Relaxed crystal structures

PCl3 (Pnma), relaxed in r2SCAN+D4:
{"group": "Pnma", "cell": {"a": 7.917, "b": 9.411, "c": 6.112}, "sites": [["P", "4c", 0.0157, 0.25, 0.0743], ["Cl", "4c", 0.1993, 0.25, 0.8356], ["Cl", "8d", 0.0961, 0.082, 0.2635]]}

PO2Cl3 (P21), relaxed in r2SCAN+D4:
{"group": "P2_1", "cell": {"a": 5.781, "b": 8.539, "c": 6.023, "beta": 114.74}, "sites": [["P", "2a", 0.725, 0.009, 0.7985], ["O", "2a", 0.9569, 0.027, 1.0576], ["O", "2a", 0.5595, 0.1481, 0.7478], ["Cl", "2a", 0.8282, 0.3698, 0.8501], ["Cl", "2a", 0.871, 0.9748, 0.5564], ["Cl", "2a", 0.549, 0.8116, 0.8055]]}

PO2Cl3 (P21), relaxed in r2SCAN:
{"group": "P2_1", "cell": {"a": 6.393, "b": 9.229, "c": 5.9, "beta": 115.32}, "sites": [["P", "2a", 0.7434, 0.011, 0.8216], ["O", "2a", 0.9746, 0.0046, 0.0693], ["O", "2a", 0.6203, 0.148, 0.8125], ["Cl", "2a", 0.8517, 0.3476, 0.8807], ["Cl", "2a", 0.8266, 0.9859, 0.5351], ["Cl", "2a", 0.5565, 0.8389, 0.8166]]}

(POCl3)(PO2Cl3) (P1), relaxed in r2SCAN+D4:
{"group": "P1", "cell": {"a": 6.061, "b": 9.032, "c": 5.819, "alpha": 77.13, "beta": 119.82, "gamma": 94}, "sites": [["P", "1a", 0.725, 0.009, 0.7985], ["O", "1a", 0.9872, -0.036, 0.0737], ["O", "1a", 0.6358, 0.1627, 0.7627], ["Cl", "1a", 0.129, 0.7868, 0.1349], ["Cl", "1a", 0.7863, 0.9793, 0.5033], ["Cl", "1a", 0.4901, 0.8471, 0.8173], ["P", "1a", 0.1652, 0.4402, 0.062], ["O", "1a", 0.333, 0.5592, 0.1861], ["Cl", "1a", 0.8618, 0.519, 0.7038], ["Cl", "1a", 0.0283, 0.3192, 0.2874], ["Cl", "1a", 0.3441, 0.2926, -0.0027]]}

PCl6 (I4/m), relaxed in r2SCAN+D4:
{"group": "I4/m", "cell": {"a": 8.613, "c": 13.439}, "sites": [["P", "4d", 0, 0.5, 0.25], ["Cl", "16i", 0.1531, 0.3998, 0.3345], ["Cl", "4e", 0, 0, 0.0835], ["Cl", "4e", 0, 0, 0.2846]]}

PCl6 (P-1), relaxed in r2SCAN+D4:
{"group": "P-1", "cell": {"a": 6.414, "b": 10.626, "c": 8.972, "alpha": 42.51, "beta": 74.48, "gamma": 83.65}, "sites": [["P", "2i", 0.8288, 0.2487, 0.4422], ["Cl", "2i", 0.6394, 0.0176, 0.7366], ["Cl", "2i", 0.6227, 0.3598, 0.8742], ["Cl", "2i", 0.7545, 0.3083, 0.1963], ["Cl", "2i", 0.7968, 0.4567, 0.3992], ["Cl", "2i", 0.9017, 1.1043, -0.0385], ["Cl", "2i", 0.8652, 0.7993, 0.5681]]}

(SOCl2)(PO2Cl3) (Cm), relaxed in r2SCAN+D4:
{"group": "Cm", "cell": {"a": 6.138, "b": 9.987, "c": 9.081, "beta": 90.75}, "sites": [["P", "2a", 0, 0, 0], ["S", "2a", 0.3537, 0, 0.6162], ["Cl", "2a", 0.3242, 0, 0.2305], ["Cl", "4b", 0.3659, 0.343, 0.1001], ["Cl", "4b", 0.4677, 0.1579, 0.7437], ["O", "2a", 0.2513, 0, 0.0469], ["O", "2a", 0.4856, 0, 0.4843], ["O", "2a", 0.9823, 0, 0.8399]]}

(SOCl2)(PO2Cl3) (P1), relaxed in r2SCAN+rVV10:
{"group": "P1", "cell": {"a": 6.259, "b": 5.636, "c": 7.131, "alpha": 88.64, "beta": 94.12, "gamma": 117.07}, "sites": [["P", "1a", 0, 0, 0], ["O", "1a", 0.2576, 0.0163, 0.9698], ["O", "1a", 0.9205, 0.1016, 0.8334], ["Cl", "1a", 0.3923, -0.079, 0.1558], ["Cl", "1a", 0.0434, 0.1984, 0.238], ["Cl", "1a", 0.7856, 0.6203, 0.0593], ["S", "1a", 0.4633, -0.1299, 0.6248], ["O", "1a", 0.5611, 0.8111, 0.4634], ["Cl", "1a", 0.5127, 0.2597, 0.59], ["Cl", "1a", 0.0904, 0.6715, 0.5763]]}

(SeOCl2)(PO2Cl3) (P1), relaxed in r2SCAN+rVV10:
{"group": "P1", "cell": {"a": 6.257, "b": 5.714, "c": 7.042, "alpha": 85.74, "beta": 96.32, "gamma": 116.75}, "sites": [["P", "1a", 0, 0, 0], ["O", "1a", 0.2501, 0.0043, 0.979], ["O", "1a", 0.9112, 0.0895, 0.8217], ["Cl", "1a", 0.395, 0.9265, 0.1921], ["Cl", "1a", 0.0481, 0.2156, 0.2242], ["Cl", "1a", 0.7775, 0.6342, 0.0806], ["Se", "1a", 0.4679, 0.8871, 0.6517], ["O", "1a", 0.5689, 0.839, 0.461], ["Cl", "1a", 0.5051, 0.2877, 0.6005], ["Cl", "1a", 0.0772, 0.6726, 0.5878]]}

(SOCl2)(PO2Cl3) (P1), relaxed in r2SCAN+D4:
{"group": "P1", "cell": {"a": 6.326, "b": 5.699, "c": 7.235, "alpha": 88.41, "beta": 94.59, "gamma": 117.36}, "sites": [["P", "1a", 0, 0, 0], ["O", "1a", 0.2549, 0.0156, 0.9725], ["O", "1a", 0.9214, 0.0987, 0.8342], ["Cl", "1a", 0.3891, 0.9239, 0.1574], ["Cl", "1a", 0.0435, 0.1992, 0.233], ["Cl", "1a", 0.7858, 0.6246, 0.0599], ["S", "1a", 0.4636, 0.8723, 0.6236], ["O", "1a", 0.5588, 0.8162, 0.4639], ["Cl", "1a", 0.5116, 0.258, 0.5921], ["Cl", "1a", 0.0933, 0.6731, 0.5768]]}

(SOCl2)(PO2Cl3) (P1), relaxed in r2SCAN+rVV10:
{"group": "P1", "cell": {"a": 6.385, "b": 6.014, "c": 6.87, "alpha": 89.78, "beta": 89.48, "gamma": 121.82}, "sites": [["P", "1a", 0, 0, 0], ["O", "1a", 0.2552, 0.0109, 0.9836], ["O", "1a", 0.9179, 0.0191, 0.8067], ["Cl", "1a", 0.382, 0.9877, 0.1987], ["Cl", "1a", 0.0623, 0.2866, 0.1803], ["Cl", "1a", 0.7672, 0.6709, 0.1449], ["S", "1a", 0.4437, 0.7781, 0.6658], ["O", "1a", 0.5618, 0.9664, 0.5074], ["Cl", "1a", 0.0665, 0.5951, 0.6226], ["Cl", "1a", 0.4771, 0.4579, 0.6047]]}

(SOCl2)(PO2Cl3) (P1), relaxed in r2SCAN+D4:
{"group": "P1", "cell": {"a": 6.438, "b": 6.061, "c": 6.97, "alpha": 89.54, "beta": 89.95, "gamma": 121.7}, "sites": [["P", "1a", 0, 0, 0], ["O", "1a", 0.2529, 0.0105, 0.985], ["O", "1a", 0.9187, 0.0199, 0.8091], ["Cl", "1a", 0.3801, 0.9881, 0.197], ["Cl", "1a", 0.061, 0.2829, 0.1781], ["Cl", "1a", 0.77, 0.6734, 0.1418], ["S", "1a", 0.4456, 0.7809, 0.6617], ["O", "1a", 0.5608, 0.9669, 0.5055], ["Cl", "1a", 0.0715, 0.5989, 0.6198], ["Cl", "1a", 0.4795, 0.4639, 0.6021]]}
